Relaxed structures from a DFT study of HCOO adsorbed on W(110)

They can include metastable forms and reference structures, such as a clean host or a free molecule. Learned potentials proposed many of the starting structures, and made any amorphous part.

A slab (CHO2W64), relaxed in rev-vdW-DF2 with the first 32 atoms held:
68
Lattice="10.9878 0 0 -3.6626 10.3594 0 0 0 25" pbc="T T F"
W 0 0 6
W 2.747 0 6
W 5.494 0 6
W 8.241 0 6
W -0.916 2.59 6
W 1.831 2.59 6
W 4.578 2.59 6
W 7.325 2.59 6
W -1.831 5.18 6
W 0.916 5.18 6
W 3.663 5.18 6
W 6.41 5.18 6
W -2.747 7.769 6
W 0 7.769 6
W 2.747 7.769 6
W 5.494 7.769 6
W 0.916 1.295 8.243
W 3.663 1.295 8.243
W 6.41 1.295 8.243
W 9.156 1.295 8.243
W 0 3.885 8.243
W 2.747 3.885 8.243
W 5.494 3.885 8.243
W 8.241 3.885 8.243
W -0.916 6.475 8.243
W 1.831 6.475 8.243
W 4.578 6.475 8.243
W 7.325 6.475 8.243
W -1.831 9.064 8.243
W 0.916 9.064 8.243
W 3.663 9.064 8.243
W 6.41 9.064 8.243
W 0.001 0.002 10.49
W 8.24 0.004 10.481
W 1.827 2.589 10.486
W 4.579 2.581 10.479
W 7.309 2.601 10.492
W 10.068 2.591 10.487
W -1.832 5.179 10.483
W 0.917 5.18 10.483
W 3.68 5.172 10.508
W 6.392 5.188 10.508
W -2.743 7.77 10.486
W 0.004 7.768 10.487
W 2.764 7.758 10.492
W 5.493 7.778 10.479
W -0.917 10.358 10.49
W 1.832 10.355 10.481
W 3.653 1.272 12.642
W 6.399 1.292 12.639
W 2.714 3.853 12.624
W 8.252 3.902 12.645
W 1.82 6.457 12.645
W 7.358 6.506 12.624
W 3.674 9.068 12.639
W 6.419 9.087 12.643
W 0.909 1.291 12.662
W 9.151 1.302 12.654
W -0.008 3.884 12.656
W -0.908 6.475 12.656
W -1.825 9.068 12.662
W 0.922 9.057 12.654
W 5.502 3.857 12.774
W 4.571 6.502 12.775
O 5.314 4.094 14.849
O 4.755 6.266 14.851
C 5.034 5.179 15.445
H 5.034 5.177 16.546

A slab (CHO2W64), relaxed in rev-vdW-DF2 with the first 32 atoms held:
68
Lattice="10.9878 0 0 -3.6626 10.3594 0 0 0 25" pbc="T T F"
W 0 0 6
W 2.747 0 6
W 5.494 0 6
W 8.241 0 6
W -0.916 2.59 6
W 1.831 2.59 6
W 4.578 2.59 6
W 7.325 2.59 6
W -1.831 5.18 6
W 0.916 5.18 6
W 3.663 5.18 6
W 6.41 5.18 6
W -2.747 7.769 6
W 0 7.769 6
W 2.747 7.769 6
W 5.494 7.769 6
W 0.916 1.295 8.243
W 3.663 1.295 8.243
W 6.41 1.295 8.243
W 9.156 1.295 8.243
W 0 3.885 8.243
W 2.747 3.885 8.243
W 5.494 3.885 8.243
W 8.241 3.885 8.243
W -0.916 6.475 8.243
W 1.831 6.475 8.243
W 4.578 6.475 8.243
W 7.325 6.475 8.243
W -1.831 9.064 8.243
W 0.916 9.064 8.243
W 3.663 9.064 8.243
W 6.41 9.064 8.243
W 1.815 2.564 10.445
W 5.496 0 10.473
W 8.242 0.009 10.484
W 4.567 2.601 10.506
W 7.31 2.606 10.489
W 10.062 2.595 10.492
W -1.833 5.182 10.489
W 0.924 5.166 10.509
W 3.662 5.182 10.528
W 6.401 5.186 10.506
W -2.736 7.768 10.49
W 0.015 7.757 10.489
W 2.754 7.761 10.501
W 5.517 7.785 10.466
W -0.911 10.348 10.485
W -3.663 10.358 10.49
W 3.652 1.225 12.625
W 0.907 1.288 12.634
W 3.678 9.135 12.625
W 6.428 9.076 12.649
W 6.38 1.324 12.651
W 9.155 1.307 12.657
W 2.672 3.797 12.692
W -0.037 3.869 12.655
W 5.496 3.88 12.736
W 8.213 3.902 12.663
W -0.885 6.461 12.657
W 1.857 6.526 12.735
W 7.338 6.495 12.659
W 4.654 6.573 12.677
W 0.953 9.049 12.651
W -1.825 9.054 12.656
O 4.063 4.049 14.333
O 3.301 6.282 14.328
C 3.025 4.937 14.558
H 2.519 4.766 15.515

A slab (CHO2W64), relaxed in rev-vdW-DF2 with the first 32 atoms held:
68
Lattice="10.9878 0 0 -3.6626 10.3594 0 0 0 25" pbc="T T F"
W 0 0 6
W 2.747 0 6
W 5.494 0 6
W 8.241 0 6
W -0.916 2.59 6
W 1.831 2.59 6
W 4.578 2.59 6
W 7.325 2.59 6
W -1.831 5.18 6
W 0.916 5.18 6
W 3.663 5.18 6
W 6.41 5.18 6
W -2.747 7.769 6
W 0 7.769 6
W 2.747 7.769 6
W 5.494 7.769 6
W 0.916 1.295 8.243
W 3.663 1.295 8.243
W 6.41 1.295 8.243
W 9.156 1.295 8.243
W 0 3.885 8.243
W 2.747 3.885 8.243
W 5.494 3.885 8.243
W 8.241 3.885 8.243
W -0.916 6.475 8.243
W 1.831 6.475 8.243
W 4.578 6.475 8.243
W 7.325 6.475 8.243
W -1.831 9.064 8.243
W 0.916 9.064 8.243
W 3.663 9.064 8.243
W 6.41 9.064 8.243
W 6.389 5.151 10.444
W 2.754 0.01 10.48
W 5.5 -0.001 10.488
W -0.915 2.59 10.48
W 1.829 2.595 10.488
W 4.574 2.584 10.491
W 7.324 2.586 10.484
W 0.907 5.184 10.478
W 3.659 5.178 10.484
W 9.145 5.182 10.494
W -2.746 7.771 10.546
W -0.017 7.781 10.511
W 2.747 7.77 10.48
W 5.5 7.76 10.495
W -3.646 10.347 10.511
W 4.585 10.353 10.478
W 0.937 1.345 12.637
W 3.669 1.304 12.646
W 9.181 1.292 12.645
W 5.493 3.884 12.639
W 8.235 3.877 12.647
W 1.821 6.497 12.645
W 4.573 6.466 12.647
W 0.957 9.101 12.637
W 6.421 1.3 12.654
W -0.015 3.907 12.651
W 2.748 3.897 12.654
W -0.859 6.447 12.712
W 7.266 6.39 12.706
W 3.688 9.058 12.651
W 6.365 9.108 12.712
W -1.777 9.142 12.788
O -1.517 7.584 14.3
O 7.656 8.867 14.3
C 8.035 7.477 14.489
H 7.811 7.16 15.521

A slab (CHO2W64), relaxed in rev-vdW-DF2 with the first 32 atoms held:
68
Lattice="10.9878 0 0 -3.6626 10.3594 0 0 0 25" pbc="T T F"
W 0 0 6
W 2.747 0 6
W 5.494 0 6
W 8.241 0 6
W -0.916 2.59 6
W 1.831 2.59 6
W 4.578 2.59 6
W 7.325 2.59 6
W -1.831 5.18 6
W 0.916 5.18 6
W 3.663 5.18 6
W 6.41 5.18 6
W -2.747 7.769 6
W 0 7.769 6
W 2.747 7.769 6
W 5.494 7.769 6
W 0.916 1.295 8.243
W 3.663 1.295 8.243
W 6.41 1.295 8.243
W 9.156 1.295 8.243
W 0 3.885 8.243
W 2.747 3.885 8.243
W 5.494 3.885 8.243
W 8.241 3.885 8.243
W -0.916 6.475 8.243
W 1.831 6.475 8.243
W 4.578 6.475 8.243
W 7.325 6.475 8.243
W -1.831 9.064 8.243
W 0.916 9.064 8.243
W 3.663 9.064 8.243
W 6.41 9.064 8.243
W 1.85 2.614 10.445
W 2.733 0.007 10.506
W 10.986 0 10.528
W -0.9 2.586 10.509
W 4.591 2.589 10.485
W 7.342 2.58 10.489
W 0.908 5.188 10.492
W 3.664 5.18 10.49
W 6.415 5.17 10.49
W 9.154 5.18 10.489
W 5.487 7.743 10.466
W -0.02 7.778 10.489
W 2.739 7.765 10.484
W 8.233 7.775 10.506
W 1.832 10.357 10.473
W 4.588 10.355 10.501
W 3.725 1.328 12.625
W 2.751 3.895 12.634
W 4.574 6.453 12.649
W 3.601 9.026 12.625
W 6.437 1.264 12.652
W 9.117 1.253 12.735
W 0.973 1.395 12.693
W 0.003 3.925 12.655
W 5.506 3.882 12.656
W 8.264 3.86 12.657
W -0.941 6.495 12.663
W 1.82 6.473 12.657
W 7.31 6.455 12.659
W 6.342 8.96 12.677
W -1.825 9.064 12.736
W 0.879 9.083 12.651
O 6.166 10.333 14.328
O -2.462 10.358 14.333
C 0.017 0.682 14.557
H 0.011 1.214 15.515

A slab (CHO2W64), relaxed in rev-vdW-DF2 with the first 32 atoms held:
68
Lattice="10.9878 0 0 -3.6626 10.3594 0 0 0 25" pbc="T T F"
W 0 0 6
W 2.747 0 6
W 5.494 0 6
W 8.241 0 6
W -0.916 2.59 6
W 1.831 2.59 6
W 4.578 2.59 6
W 7.325 2.59 6
W -1.831 5.18 6
W 0.916 5.18 6
W 3.663 5.18 6
W 6.41 5.18 6
W -2.747 7.769 6
W 0 7.769 6
W 2.747 7.769 6
W 5.494 7.769 6
W 0.916 1.295 8.243
W 3.663 1.295 8.243
W 6.41 1.295 8.243
W 9.156 1.295 8.243
W 0 3.885 8.243
W 2.747 3.885 8.243
W 5.494 3.885 8.243
W 8.241 3.885 8.243
W -0.916 6.475 8.243
W 1.831 6.475 8.243
W 4.578 6.475 8.243
W 7.325 6.475 8.243
W -1.831 9.064 8.243
W 0.916 9.064 8.243
W 3.663 9.064 8.243
W 6.41 9.064 8.243
W 5.49 0.008 10.492
W 8.243 0.002 10.491
W 1.822 2.592 10.495
W 4.564 2.599 10.489
W 7.317 2.589 10.489
W 10.068 2.57 10.469
W -1.822 5.173 10.504
W 0.91 5.178 10.51
W 3.645 5.19 10.494
W 6.408 5.181 10.478
W -2.73 7.763 10.486
W 0.02 7.754 10.519
W 2.761 7.787 10.46
W 5.503 7.771 10.482
W -3.658 10.352 10.488
W -0.916 10.357 10.487
W 9.157 1.287 12.649
W 8.183 3.848 12.631
W 7.347 6.447 12.648
W 4.608 6.495 12.631
W 0.923 9.107 12.644
W 3.679 9.095 12.636
W 0.914 1.286 12.652
W 3.646 1.321 12.653
W 6.406 1.3 12.661
W -0.044 3.813 12.693
W 2.707 3.908 12.688
W 5.451 3.897 12.654
W -0.962 6.45 12.718
W -1.81 9.042 12.655
W 6.428 9.057 12.651
W 1.945 6.55 12.787
O -0.176 5.105 14.316
C 1.244 5.188 14.51
O 1.638 6.479 14.736
H 1.586 4.485 15.286
